Relaxed structures from a DFT study of these cases:
- Ta in place of one Cu atom in the top plane of the Cu(100) surface
- Ta in place of one Cu atom 1.8 Å below the Cu(100) surface
- Ta in place of one Cu atom 3.6 Å below the Cu(100) surface
- Ta in place of one Cu atom 5.4 Å below the Cu(100) surface

They can include metastable forms, forms that only their symmetry keeps from distorting, and reference structures, such as a clean host or a free molecule. Many lattices were held, and may come from another functional. Learned potentials proposed many of the starting structures, and made any amorphous part.

A slab (62 Cu and 1 Ta atoms), relaxed in rev-vdW-DF2 with the first 18 atoms held:
63
Lattice="7.6515 0 0 0 7.6515 0 0 0 24.3" pbc="T T F"
Cu 1.275 1.275 5.5
Cu 3.826 1.275 5.5
Cu 6.376 1.275 5.5
Cu 1.275 3.826 5.5
Cu 3.826 3.826 5.5
Cu 6.376 3.826 5.5
Cu 1.275 6.376 5.5
Cu 3.826 6.376 5.5
Cu 6.376 6.376 5.5
Cu 0 0 7.303
Cu 2.55 0 7.303
Cu 5.101 0 7.303
Cu 0 2.55 7.303
Cu 2.55 2.55 7.303
Cu 5.101 2.55 7.303
Cu 0 5.101 7.303
Cu 2.55 5.101 7.303
Cu 5.101 5.101 7.303
Cu 1.273 1.273 9.112
Cu 3.829 1.273 9.112
Cu 6.376 1.275 9.114
Cu 1.273 3.829 9.112
Cu 3.829 3.829 9.112
Cu 6.376 3.826 9.114
Cu 1.275 6.376 9.114
Cu 3.826 6.376 9.114
Cu 6.376 6.376 9.11
Cu 0 0 10.926
Cu 5.102 0 10.926
Cu 2.55 2.55 10.896
Cu 5.104 2.55 10.92
Cu 7.65 2.55 10.921
Cu 0 5.102 10.926
Cu 2.551 5.103 10.92
Cu 5.102 5.102 10.926
Cu 2.551 7.65 10.921
Cu 1.288 1.287 12.717
Cu 3.815 1.287 12.716
Cu 6.377 1.28 12.731
Cu 1.288 3.815 12.716
Cu 3.815 3.814 12.716
Cu 6.377 3.823 12.732
Cu 1.28 6.377 12.731
Cu 3.824 6.376 12.732
Cu 6.377 6.377 12.731
Cu 0.01 0.01 14.526
Cu 2.552 0.019 14.532
Cu 5.096 0.009 14.525
Cu 0.019 2.551 14.532
Cu 5.09 2.551 14.532
Cu 0.01 5.096 14.525
Cu 2.552 5.09 14.532
Cu 5.096 5.095 14.524
Cu 2.554 2.554 14.58
Cu 1.264 1.263 16.336
Cu 3.85 1.262 16.335
Cu 6.381 1.309 16.323
Cu 1.262 3.85 16.335
Cu 3.849 3.849 16.335
Cu 6.38 3.787 16.322
Cu 1.31 6.381 16.323
Cu 3.789 6.38 16.322
Ta 6.375 6.374 16.404

A slab (62 Cu and 1 Ta atoms), relaxed in rev-vdW-DF2 with the first 18 atoms held:
63
Lattice="7.6515 0 0 0 7.6515 0 0 0 24.3" pbc="T T F"
Cu 1.275 1.275 5.5
Cu 3.826 1.275 5.5
Cu 6.376 1.275 5.5
Cu 1.275 3.826 5.5
Cu 3.826 3.826 5.5
Cu 6.376 3.826 5.5
Cu 1.275 6.376 5.5
Cu 3.826 6.376 5.5
Cu 6.376 6.376 5.5
Cu 0 0 7.303
Cu 2.55 0 7.303
Cu 5.101 0 7.303
Cu 0 2.55 7.303
Cu 2.55 2.55 7.303
Cu 5.101 2.55 7.303
Cu 0 5.101 7.303
Cu 2.55 5.101 7.303
Cu 5.101 5.101 7.303
Cu 1.275 1.276 9.111
Cu 3.826 1.273 9.104
Cu 6.377 1.276 9.111
Cu 1.275 3.824 9.111
Cu 3.826 3.828 9.105
Cu 6.377 3.824 9.111
Cu 1.271 6.376 9.117
Cu 3.826 6.376 9.112
Cu 6.381 6.376 9.117
Cu 0 0.019 10.928
Cu 2.556 0.008 10.916
Cu 5.095 0.008 10.916
Cu 0 2.549 10.917
Cu 2.561 2.549 10.909
Cu 5.09 2.549 10.909
Cu 0 5.082 10.928
Cu 2.556 5.091 10.916
Cu 5.095 5.091 10.916
Cu 1.296 1.311 12.73
Cu 3.826 1.294 12.75
Cu 6.356 1.311 12.73
Cu 1.296 3.786 12.73
Cu 3.826 3.803 12.749
Cu 6.356 3.786 12.729
Cu 1.296 6.375 12.676
Cu 3.825 6.374 12.725
Cu 6.355 6.375 12.676
Cu 0 0.009 14.379
Cu 0 5.09 14.378
Cu 2.544 5.115 14.503
Cu 5.107 5.115 14.502
Cu 2.544 7.633 14.504
Cu 5.107 7.633 14.503
Cu 0.001 2.549 14.666
Cu 2.559 2.548 14.657
Cu 5.096 2.548 14.658
Cu 3.828 1.082 16.346
Cu 3.828 4.016 16.346
Cu 1.283 1.07 16.355
Cu 6.373 1.067 16.354
Cu 1.283 4.028 16.354
Cu 6.373 4.032 16.353
Ta 0.008 6.375 16.512
Cu 2.582 6.374 16.684
Cu 5.086 6.374 16.683

A slab (62 Cu and 1 Ta atoms), relaxed in rev-vdW-DF2 with the first 18 atoms held:
63
Lattice="7.6515 0 0 0 7.6515 0 0 0 24.3" pbc="T T F"
Cu 1.275 1.275 5.5
Cu 3.826 1.275 5.5
Cu 6.376 1.275 5.5
Cu 1.275 3.826 5.5
Cu 3.826 3.826 5.5
Cu 6.376 3.826 5.5
Cu 1.275 6.376 5.5
Cu 3.826 6.376 5.5
Cu 6.376 6.376 5.5
Cu 0 0 7.303
Cu 2.55 0 7.303
Cu 5.101 0 7.303
Cu 0 2.55 7.303
Cu 2.55 2.55 7.303
Cu 5.101 2.55 7.303
Cu 0 5.101 7.303
Cu 2.55 5.101 7.303
Cu 5.101 5.101 7.303
Cu 1.273 1.274 9.118
Cu 3.826 1.276 9.118
Cu 6.378 1.274 9.118
Cu 1.276 3.826 9.118
Cu 3.826 3.826 9.094
Cu 6.375 3.826 9.118
Cu 1.273 6.378 9.118
Cu 3.826 6.376 9.118
Cu 6.378 6.378 9.118
Cu 0 0 10.937
Cu 2.552 0 10.932
Cu 5.099 0 10.932
Cu 0 2.552 10.932
Cu 2.557 2.557 10.915
Cu 5.094 2.557 10.915
Cu 0 5.099 10.932
Cu 2.557 5.095 10.915
Cu 5.095 5.095 10.915
Cu 1.3 1.3 12.736
Cu 3.826 1.285 12.749
Cu 6.352 1.3 12.736
Cu 1.284 3.826 12.749
Cu 3.825 3.826 12.745
Cu 6.367 3.826 12.749
Cu 1.3 6.352 12.736
Cu 3.826 6.368 12.749
Cu 6.352 6.352 12.736
Cu 2.58 0.001 14.581
Cu 5.073 0.001 14.581
Cu 2.553 2.554 14.586
Cu 5.097 2.555 14.586
Cu 7.65 2.579 14.582
Cu 0 5.072 14.581
Cu 2.553 5.099 14.587
Cu 5.098 5.099 14.586
Ta 0.001 7.651 14.636
Cu 1.3 1.301 16.44
Cu 3.825 1.283 16.355
Cu 6.351 1.3 16.439
Cu 1.28 3.826 16.355
Cu 3.824 3.828 16.362
Cu 6.369 3.825 16.355
Cu 1.302 6.351 16.44
Cu 3.827 6.372 16.355
Cu 6.352 6.351 16.44

A slab (62 Cu and 1 Ta atoms), relaxed in rev-vdW-DF2 with the first 18 atoms held:
63
Lattice="7.6515 0 0 0 7.6515 0 0 0 24.3" pbc="T T F"
Cu 1.275 1.275 5.5
Cu 3.826 1.275 5.5
Cu 6.376 1.275 5.5
Cu 1.275 3.826 5.5
Cu 3.826 3.826 5.5
Cu 6.376 3.826 5.5
Cu 1.275 6.376 5.5
Cu 3.826 6.376 5.5
Cu 6.376 6.376 5.5
Cu 0 0 7.303
Cu 2.55 0 7.303
Cu 5.101 0 7.303
Cu 0 2.55 7.303
Cu 2.55 2.55 7.303
Cu 5.101 2.55 7.303
Cu 0 5.101 7.303
Cu 2.55 5.101 7.303
Cu 5.101 5.101 7.303
Cu 1.276 1.276 9.13
Cu 3.827 1.277 9.116
Cu 6.375 1.276 9.115
Cu 1.276 3.828 9.116
Cu 3.839 3.839 9.111
Cu 6.364 3.839 9.11
Cu 1.276 6.375 9.115
Cu 3.839 6.364 9.11
Cu 6.364 6.365 9.11
Cu 2.58 2.581 10.917
Cu 5.102 2.553 10.948
Cu 7.621 2.581 10.917
Cu 2.552 5.102 10.948
Cu 7.649 5.102 10.947
Cu 2.581 7.621 10.917
Cu 5.102 7.649 10.947
Cu 7.621 7.622 10.917
Cu 5.101 5.102 10.967
Ta 1.277 1.277 12.755
Cu 3.863 1.276 12.801
Cu 6.343 1.276 12.801
Cu 3.824 3.824 12.798
Cu 6.377 3.825 12.798
Cu 1.275 3.863 12.801
Cu 1.276 6.343 12.801
Cu 3.824 6.378 12.798
Cu 6.378 6.378 12.798
Cu 5.104 0 14.647
Cu 5.103 2.551 14.646
Cu 0 5.103 14.646
Cu 2.551 5.103 14.646
Cu 5.103 5.103 14.633
Cu 2.574 2.574 14.663
Cu 7.63 2.575 14.663
Cu 2.574 7.63 14.663
Cu 7.63 7.63 14.663
Cu 1.277 1.278 16.397
Cu 3.826 1.278 16.424
Cu 6.38 1.277 16.425
Cu 1.278 3.827 16.424
Cu 3.835 3.835 16.423
Cu 6.371 3.835 16.423
Cu 1.278 6.38 16.425
Cu 3.835 6.371 16.424
Cu 6.371 6.371 16.424

A slab (62 Cu and 1 Ta atoms), relaxed in rev-vdW-DF2 with the first 18 atoms held:
63
Lattice="7.6515 0 0 0 7.6515 0 0 0 24.3" pbc="T T F"
Cu 1.275 1.275 5.5
Cu 3.826 1.275 5.5
Cu 6.376 1.275 5.5
Cu 1.275 3.826 5.5
Cu 3.826 3.826 5.5
Cu 6.376 3.826 5.5
Cu 1.275 6.376 5.5
Cu 3.826 6.376 5.5
Cu 6.376 6.376 5.5
Cu 0 0 7.303
Cu 2.55 0 7.303
Cu 5.101 0 7.303
Cu 0 2.55 7.303
Cu 2.55 2.55 7.303
Cu 5.101 2.55 7.303
Cu 0 5.101 7.303
Cu 2.55 5.101 7.303
Cu 5.101 5.101 7.303
Cu 1.298 1.298 9.108
Cu 3.826 1.28 9.133
Cu 6.354 1.298 9.108
Cu 1.28 3.826 9.133
Cu 3.825 3.826 9.129
Cu 6.371 3.826 9.133
Cu 1.298 6.354 9.108
Cu 3.826 6.372 9.133
Cu 6.354 6.354 9.108
Ta 0 0 10.982
Cu 2.584 0.001 10.973
Cu 5.067 0.001 10.973
Cu 0 2.584 10.973
Cu 2.553 2.554 10.968
Cu 5.098 2.554 10.968
Cu -0.001 5.068 10.973
Cu 2.553 5.099 10.968
Cu 5.098 5.099 10.968
Cu 1.303 1.305 12.838
Cu 3.825 1.285 12.808
Cu 6.347 1.305 12.838
Cu 1.283 3.827 12.808
Cu 3.825 3.827 12.807
Cu 6.367 3.827 12.808
Cu 1.304 6.349 12.839
Cu 6.347 6.348 12.839
Cu 3.825 6.369 12.808
Cu 2.559 0.002 14.64
Cu 5.091 0.002 14.64
Cu 7.651 0.002 14.613
Cu 7.651 2.561 14.641
Cu 7.651 5.093 14.64
Cu 2.561 2.564 14.652
Cu 5.089 2.563 14.652
Cu 2.562 5.091 14.652
Cu 5.089 5.091 14.652
Cu 1.272 1.275 16.388
Cu 3.825 1.281 16.404
Cu 6.378 1.274 16.388
Cu 1.279 3.828 16.404
Cu 3.825 3.828 16.442
Cu 6.372 3.828 16.404
Cu 1.272 6.381 16.387
Cu 3.825 6.374 16.404
Cu 6.378 6.381 16.387
